Relaxed crystal structures

Pt6CuTe (Fm-3m), relaxed in r2SCAN+rVV10:
{"group": "Fm-3m", "cell": {"a": 7.918}, "sites": [["Cu", "4a", 0, 0, 0], ["Te", "4b", 0.5, 0.5, 0.5], ["Pt", "24d", 0, 0.25, 0.25]]}

CuIrTe4 (P2/m), relaxed in r2SCAN+rVV10:
{"group": "P2/m", "cell": {"a": 5.393, "b": 4.068, "c": 6.661, "beta": 91.25}, "sites": [["Ir", "1a", 0, 0, 0], ["Cu", "1h", 0.5, 0.5, 0.5], ["Te", "2m", 0.2081, 0, 0.3683], ["Te", "2n", 0.7216, 0.5, 0.1254]]}

CuIrTe2 (Pnnm), relaxed in r2SCAN+rVV10:
{"group": "Pnnm", "cell": {"a": 5.351, "b": 7.019, "c": 4.288}, "sites": [["Ir", "2a", 0, 0, 0], ["Cu", "2d", 0, 0.5, 0.5], ["Te", "4g", 0.2712, 0.3318, 0]]}

CuNiZrTe2 (P3m1), relaxed in r2SCAN+rVV10:
{"group": "P3m1", "cell": {"a": 4.189, "c": 7.016}, "sites": [["Zr", "1a", 0, 0, 0], ["Te", "1b", "1/3", "2/3", 0.2701], ["Te", "1c", "2/3", "1/3", 0.7374], ["Cu", "1b", "1/3", "2/3", 0.6417], ["Ni", "1c", "2/3", "1/3", 0.1324]]}

NiZrTe2 (P3m1), relaxed in r2SCAN+rVV10:
{"group": "P3m1", "cell": {"a": 4.129, "c": 6.337}, "sites": [["Zr", "1a", 0, 0, 0], ["Te", "1b", "1/3", "2/3", 0.271], ["Te", "1c", "2/3", "1/3", 0.7283], ["Ni", "1c", "2/3", "1/3", 0.3174]]}

CuNi2Te2 (Pmm2), relaxed in r2SCAN+rVV10:
{"group": "Pmm2", "cell": {"a": 3.852, "b": 3.816, "c": 5.92}, "sites": [["Cu", "1a", 0, 0, 0], ["Ni", "1d", 0.5, 0.5, 0.006], ["Te", "1b", 0, 0.5, 0.3086], ["Te", "1c", 0.5, 0, 0.7252], ["Ni", "1c", 0.5, 0, 0.297]]}

CuNi2Te2 (Pmm2), relaxed in r2SCAN:
{"group": "Pmm2", "cell": {"a": 3.879, "b": 3.84, "c": 5.943}, "sites": [["Cu", "1a", 0, 0, 0], ["Ni", "1d", 0.5, 0.5, 0.007], ["Te", "1b", 0, 0.5, 0.3063], ["Te", "1c", 0.5, 0, 0.7268], ["Ni", "1c", 0.5, 0, 0.2972]]}

Nb6CuTe (Pm-3), relaxed in r2SCAN:
{"group": "Pm-3", "cell": {"a": 5.195}, "sites": [["Cu", "1a", 0, 0, 0], ["Te", "1b", 0.5, 0.5, 0.5], ["Nb", "6f", 0.2472, 0, 0.5]]}

CuNi3Te4 (C2/m), relaxed in r2SCAN+rVV10:
{"group": "I2/m", "cell": {"a": 6.977, "b": 4.034, "c": 10.546, "beta": 90.37}, "sites": [["Ni", "2a", 0, 0, 0], ["Cu", "2c", 0.5, 0.5, 0], ["Ni", "4i", 0.0048, 0, 0.2552], ["Te", "4i", 0.3251, 0, 0.1259], ["Te", "4i", 0.6589, 0, 0.3693]]}

Cu2TaNiTe4 (Fmm2), relaxed in r2SCAN+rVV10:
{"group": "Fmm2", "cell": {"a": 8.308, "b": 8.249, "c": 11.839}, "sites": [["Ta", "4a", 0, 0, 0], ["Ni", "4a", 0, 0, 0.2344], ["Cu", "8b", 0.25, 0.25, 0], ["Te", "8d", 0.2629, 0, 0.1309], ["Te", "8c", 0, 0.2572, 0.8691]]}

Cu2TaPtTe4 (Fmm2), relaxed in r2SCAN+rVV10:
{"group": "Fmm2", "cell": {"a": 8.332, "b": 8.292, "c": 12.103}, "sites": [["Ta", "4a", 0, 0, 0], ["Pt", "4a", 0, 0, 0.2275], ["Cu", "8b", 0.25, 0.25, -0.004], ["Te", "8d", 0.273, 0, 0.1206], ["Te", "8c", 0, 0.2544, 0.8693]]}

Cu2TaPdTe4 (P-42m), relaxed in r2SCAN:
{"group": "P-42m", "cell": {"a": 5.973, "c": 6.077}, "sites": [["Ta", "1a", 0, 0, 0], ["Pd", "1c", 0, 0, 0.5], ["Cu", "2e", 0.5, 0, 0], ["Te", "4n", 0.2593, 0.2593, 0.247]]}

Cu2PdMoTe4 (P-42m), relaxed in r2SCAN:
{"group": "P-42m", "cell": {"a": 5.89, "c": 6.055}, "sites": [["Mo", "1a", 0, 0, 0], ["Pd", "1c", 0, 0, 0.5], ["Cu", "2e", 0.5, 0, 0], ["Te", "4n", 0.2567, 0.2567, 0.2476]]}

Cu2NiReTe4 (Fmm2), relaxed in r2SCAN+rVV10:
{"group": "Fmm2", "cell": {"a": 7.99, "b": 7.998, "c": 11.686}, "sites": [["Re", "4a", 0, 0, 0], ["Ni", "4a", 0, 0, 0.2318], ["Cu", "8b", 0.25, 0.25, -0.0063], ["Te", "8d", 0.2666, 0, 0.1295], ["Te", "8c", 0, 0.2467, 0.8567]]}

CuPd2WTe4 (P-42m), relaxed in r2SCAN+rVV10:
{"group": "P-42m", "cell": {"a": 5.997, "c": 5.894}, "sites": [["W", "1a", 0, 0, 0], ["Cu", "1c", 0, 0, 0.5], ["Pd", "2e", 0.5, 0, 0], ["Te", "4n", 0.2491, 0.2491, 0.262]]}

Cu3TiTe4 (P-42m), relaxed in r2SCAN+rVV10:
{"group": "P-42m", "cell": {"a": 5.702, "c": 6.188}, "sites": [["Ti", "1a", 0, 0, 0], ["Cu", "2e", 0.5, 0, 0], ["Cu", "1d", 0.5, 0.5, 0], ["Te", "4n", 0.2489, 0.2489, 0.2711]]}
